Relaxed point defects in La3SnO6 (R-3)

Each is one defect in a periodic cell, named by the atoms that it adds and removes. Nearby atoms may have rearranged, and its site needn't be the most stable one. Unless it was free, the lattice is the bulk crystal's, which may come from another functional.

One La vacancy (La17O36Sn6, atomic moments summing to 0.8 μB), loosely relaxed in r2SCAN:
59
Lattice="5.1497 -8.9196 0 -5.1497 -8.9196 0 0 0 -11.4401" pbc="T T T"
O -1.116 -12.964 -10.78
O 1.829 -12.072 -10.666
O -0.668 -9.96 -10.568
O 3.381 -8.975 -10.418
O -3.939 -7.72 -10.35
O 0.686 -1.66 -10.162
La 1.176 -8.262 -9.971
La -2.889 -5.595 -9.923
La 1.722 -3.94 -9.875
Sn 0.018 -11.738 -9.549
La 3.54 -11.054 -9.145
La -2.568 -9.214 -9.11
O 1.447 -6.126 -9.099
O -0.791 -4.374 -9.074
O -1.249 -7.251 -8.947
O -1.832 -11.499 -8.458
O 1.189 -10.257 -8.53
O 0.827 -13.241 -8.354
Sn -0.129 -5.907 -7.793
O 3.619 -10.841 -6.839
O -3.063 -9.169 -6.692
O 1.023 -4.577 -6.607
O 0.575 -7.479 -6.539
O -0.672 -15.905 -6.384
O -1.704 -5.668 -6.417
La 0.915 -14.178 -6.218
La 1.561 -9.944 -6.162
La -2.522 -11.548 -6.122
Sn -4.933 -8.631 -5.459
La 2.458 -6.318 -5.383
La -1.462 -7.913 -5.293
La -0.926 -3.602 -5.315
O -1.06 -13.203 -5.088
O 1.676 -12.142 -4.984
O -0.653 -10.315 -5.024
O 2.517 -8.517 -4.608
O -3.585 -7.094 -4.616
O 0.992 -2.535 -4.537
Sn -0.012 -11.911 -3.776
O 1.96 -6.192 -2.959
O -1.179 -7.541 -2.916
O -0.733 -4.226 -2.885
O 0.62 -13.497 -2.544
O -1.635 -11.691 -2.47
O 1.034 -10.593 -2.477
La 2.602 -8.613 -2.34
La 1.034 -2.521 -2.273
La -3.503 -6.905 -2.249
Sn 0.149 -5.983 -1.884
La 2.535 -12.278 -1.474
O -0.606 -16.317 -1.355
La -1.465 -13.949 -1.383
O 4.171 -10.343 -1.394
La -0.937 -9.554 -1.432
O -3.42 -9.244 -1.332
O 0.844 -7.959 -0.858
O -2.434 -5.556 -0.71
O 1.428 -4.407 -0.748
Sn 0.006 -0.058 -0.012

One La vacancy (La17O36Sn6, charge +2, atomic moments summing to 0.8 μB), loosely relaxed in r2SCAN:
59
Lattice="5.1497 -8.9196 0 -5.1497 -8.9196 0 0 0 -11.4401" pbc="T T T"
Sn -5.128 -8.954 -11.41
O -1.142 -12.87 -10.831
O 1.862 -12.063 -10.642
O -0.594 -9.935 -10.523
O 3.372 -8.954 -10.412
O -3.899 -7.693 -10.352
O 0.682 -1.661 -10.142
La 1.182 -8.222 -9.929
La -2.821 -5.577 -9.933
La 1.725 -3.957 -9.902
Sn 0.04 -11.733 -9.542
La 3.59 -10.981 -9.119
La -2.569 -9.208 -9.111
O 1.435 -6.089 -8.951
O -1.239 -7.244 -8.805
O -0.8 -4.317 -8.848
O 0.786 -13.292 -8.387
O -1.833 -11.513 -8.422
O 1.255 -10.283 -8.445
Sn -0.134 -5.91 -7.638
O 3.932 -10.379 -6.754
O -3.305 -9.266 -6.769
O -0.645 -16.089 -6.488
O 0.616 -7.52 -6.353
O 0.991 -4.571 -6.355
La 0.854 -14.289 -6.331
O -1.765 -5.725 -6.272
La -2.59 -11.553 -6.169
La 1.563 -9.853 -6.154
Sn -0.005 -0.026 -5.654
La 2.568 -6.35 -5.376
La -1.629 -8.01 -5.271
La -1.03 -3.559 -5.287
O -1.071 -13.248 -5.175
O 1.661 -12.122 -5.144
O -0.674 -10.334 -5.143
O 0.652 -1.806 -4.652
O 3.221 -8.705 -4.606
O -3.891 -7.635 -4.526
Sn -0.007 -11.921 -3.867
O -1.25 -7.621 -2.956
O 2.014 -6.311 -3.021
O -0.698 -4.043 -3.013
O 0.638 -13.491 -2.627
O -1.678 -11.688 -2.611
O 1.039 -10.57 -2.586
La 2.682 -8.633 -2.298
La -3.532 -6.962 -2.253
La 1 -2.424 -2.322
Sn 0.194 -6.023 -1.924
La 2.54 -12.283 -1.482
La -1.456 -13.918 -1.42
La -0.917 -9.573 -1.426
O -0.605 -16.306 -1.312
O 4.194 -10.329 -1.348
O -3.405 -9.263 -1.284
O 0.814 -7.868 -0.849
O 1.395 -4.465 -0.807
O -2.335 -5.543 -0.744
